Relaxed surfaces of NiBe3Zn2 (R-3m)

Miller indices refer to the conventional cell with roughly a = 4.4 Å, c = 11.0 Å. A slab's termination, or an adsorbate's site, needn't be the most stable one. Unless it was free, the lattice is the bulk crystal's, which may come from another functional.

A (0001) slab (6 Be, 2 Ni and 4 Zn atoms), relaxed in RPBE with the first 6 atoms held:
12
Lattice="4.4678 0 0 -2.2339 3.8693 0 0 0 19.9956" pbc="T T F"
Be 1.117 0.645 9.301
Be 3.351 0.645 9.301
Be 2.234 2.58 9.301
Zn 0 2.58 10.694
Ni 0 0 11.153
Zn 2.234 1.29 11.613
Zn 0 0 7.118
Ni 2.234 1.29 7.493
Zn 0 2.58 7.771
Be 0 1.328 12.926
Be -1.084 3.205 12.926
Be 1.084 3.205 12.926

A (0001) slab (6 Be, 2 Ni and 4 Zn atoms), relaxed in RPBE with the first 6 atoms held:
12
Lattice="4.4678 0 0 -2.2339 3.8693 0 0 0 19.9956" pbc="T T F"
Zn 0 0 5.868
Ni 2.234 1.29 6.243
Zn 0 2.58 6.521
Be 1.117 0.645 8.051
Be 3.351 0.645 8.051
Be 2.234 2.58 8.051
Zn 0 2.58 9.371
Ni 0 0 9.872
Zn 2.234 1.29 10.513
Be 0 1.33 11.656
Be -1.082 3.204 11.656
Be 1.082 3.204 11.656

A (0001) slab (6 Be, 2 Ni and 4 Zn atoms), relaxed in RPBE with the first 6 atoms held:
12
Lattice="4.4678 0 0 -2.2339 3.8693 0 0 0 19.9956" pbc="T T F"
Be 0 1.328 5.819
Be -1.084 3.205 5.819
Be 1.084 3.205 5.819
Zn 2.234 1.29 7.133
Ni 0 0 7.592
Zn 0 2.58 8.051
Be 1.131 0.653 9.423
Be 3.337 0.653 9.423
Be 2.234 2.564 9.423
Zn 0 2.58 10.962
Ni 2.234 1.29 11.24
Zn 0 0 11.606

A (0001) slab with Cl added as an adsorbate (18 Be, 1 Cl, 6 Ni and 12 Zn atoms), relaxed in RPBE with the first 18 atoms held:
37
Lattice="0 7.7385 0 -6.7017 3.8693 0 0 0 19.9956" pbc="T T F"
Zn 0 0 5.868
Zn -2.234 3.869 5.868
Zn -4.468 7.739 5.868
Ni -2.234 1.29 6.243
Ni -4.468 5.159 6.243
Ni 0 5.159 6.243
Zn -4.468 2.58 6.521
Zn 0 2.58 6.521
Zn -2.234 6.449 6.521
Be -1.117 0.645 8.051
Be -2.234 2.58 8.051
Be -5.585 4.514 8.051
Be -3.351 4.514 8.051
Be -1.117 4.514 8.051
Be -4.468 6.449 8.051
Be 0 6.449 8.051
Be -5.585 8.383 8.051
Be -3.351 8.383 8.051
Zn -4.468 2.582 9.364
Zn -0.002 2.578 9.365
Zn -2.232 6.448 9.365
Ni 0 0 9.845
Ni -2.234 3.869 9.845
Ni -4.468 7.738 9.927
Zn -4.468 5.185 10.505
Zn -6.679 9.015 10.505
Zn -2.256 9.015 10.505
Be -0.036 1.308 11.632
Be -5.551 3.247 11.632
Be -3.385 3.247 11.632
Be -1.119 3.184 11.632
Be -2.198 5.177 11.632
Be -1.115 7.054 11.632
Be -5.628 7.069 11.766
Be -3.308 7.069 11.766
Be -4.468 9.078 11.766
Cl -4.468 7.739 13.466

A (0001) slab with Cl added as an adsorbate (18 Be, 1 Cl, 6 Ni and 12 Zn atoms), relaxed in RPBE with the first 18 atoms held:
37
Lattice="0 7.7385 0 -6.7017 3.8693 0 0 0 19.9956" pbc="T T F"
Zn 0 0 5.868
Zn -2.234 3.869 5.868
Zn -4.468 7.739 5.868
Ni -2.234 1.29 6.243
Ni -4.468 5.159 6.243
Ni 0 5.159 6.243
Zn -4.468 2.58 6.521
Zn 0 2.58 6.521
Zn -2.234 6.449 6.521
Be -1.117 0.645 8.051
Be -2.234 2.58 8.051
Be -5.585 4.514 8.051
Be -3.351 4.514 8.051
Be -1.117 4.514 8.051
Be -4.468 6.449 8.051
Be 0 6.449 8.051
Be -5.585 8.383 8.051
Be -3.351 8.383 8.051
Zn 0 2.58 9.366
Zn -2.234 6.449 9.366
Zn -4.468 2.58 9.459
Ni -0.024 0.014 9.858
Ni -2.21 3.883 9.858
Ni -4.468 7.711 9.858
Zn -2.248 1.298 10.478
Zn -4.468 5.143 10.478
Zn -6.688 9.036 10.478
Be -0.053 1.348 11.639
Be -1.04 3.242 11.639
Be -2.181 5.217 11.639
Be -5.608 7.019 11.639
Be -3.327 7.019 11.639
Be -1.194 7.111 11.639
Be -5.64 3.256 11.656
Be -3.295 3.256 11.656
Be -4.468 8.964 11.656
Cl -4.468 2.58 13.302

A (0001) slab with OH added as an adsorbate (18 Be, 1 H, 6 Ni, 1 O and 12 Zn atoms), relaxed in RPBE with the first 18 atoms held:
38
Lattice="0 7.7385 0 -6.7017 3.8693 0 0 0 19.9956" pbc="T T F"
Zn 0 0 5.868
Zn -2.234 3.869 5.868
Zn -4.468 7.739 5.868
Ni -2.234 1.29 6.243
Ni -4.468 5.159 6.243
Ni 0 5.159 6.243
Zn -4.468 2.58 6.521
Zn 0 2.58 6.521
Zn -2.234 6.449 6.521
Be -1.117 0.645 8.051
Be -2.234 2.58 8.051
Be -5.585 4.514 8.051
Be -3.351 4.514 8.051
Be -1.117 4.514 8.051
Be -4.468 6.449 8.051
Be 0 6.449 8.051
Be -5.585 8.383 8.051
Be -3.351 8.383 8.051
Zn -4.463 2.577 9.372
Zn 0 2.586 9.372
Zn -2.239 6.446 9.372
Ni 0 0 9.898
Ni -2.234 3.869 9.856
Ni -4.468 7.738 9.856
Zn -2.215 1.279 10.488
Zn -4.487 5.148 10.488
Zn 0 5.181 10.488
Be -3.351 3.186 11.657
Be -1.084 3.243 11.657
Be -2.267 5.178 11.657
Be -5.618 7.113 11.657
Be -3.351 7.056 11.657
Be -4.435 9.047 11.657
Be 0 1.328 11.786
Be -5.551 3.204 11.785
Be -1.151 7.074 11.785
O 0 0 12.868
H 0 -0.001 13.842

A (0001) slab with OH added as an adsorbate (18 Be, 1 H, 6 Ni, 1 O and 12 Zn atoms), relaxed in RPBE with the first 18 atoms held:
38
Lattice="0 7.7385 0 -6.7017 3.8693 0 0 0 19.9956" pbc="T T F"
Zn 0 0 5.868
Zn -2.234 3.869 5.868
Zn -4.468 7.739 5.868
Ni -2.234 1.29 6.243
Ni -4.468 5.159 6.243
Ni 0 5.159 6.243
Zn -4.468 2.58 6.521
Zn 0 2.58 6.521
Zn -2.234 6.449 6.521
Be -1.117 0.645 8.051
Be -2.234 2.58 8.051
Be -5.585 4.514 8.051
Be -3.351 4.514 8.051
Be -1.117 4.514 8.051
Be -4.468 6.449 8.051
Be 0 6.449 8.051
Be -5.585 8.383 8.051
Be -3.351 8.383 8.051
Zn -4.468 2.58 9.388
Zn 0 2.579 9.405
Zn -2.234 6.449 9.388
Ni -2.24 3.873 9.867
Ni -4.462 7.742 9.867
Ni 0 7.731 9.867
Zn -2.228 1.293 10.444
Zn -4.474 5.162 10.444
Zn 0 5.152 10.444
Be 0 1.179 11.693
Be -3.436 3.259 11.672
Be -1.213 3.279 11.693
Be -2.307 5.215 11.672
Be -1.129 7.002 11.672
Be -5.489 7.149 11.693
Be -3.265 7.129 11.672
Be -4.395 9.085 11.672
Be -5.572 10.871 11.672
O 0 2.58 12.647
H 0 2.58 13.62
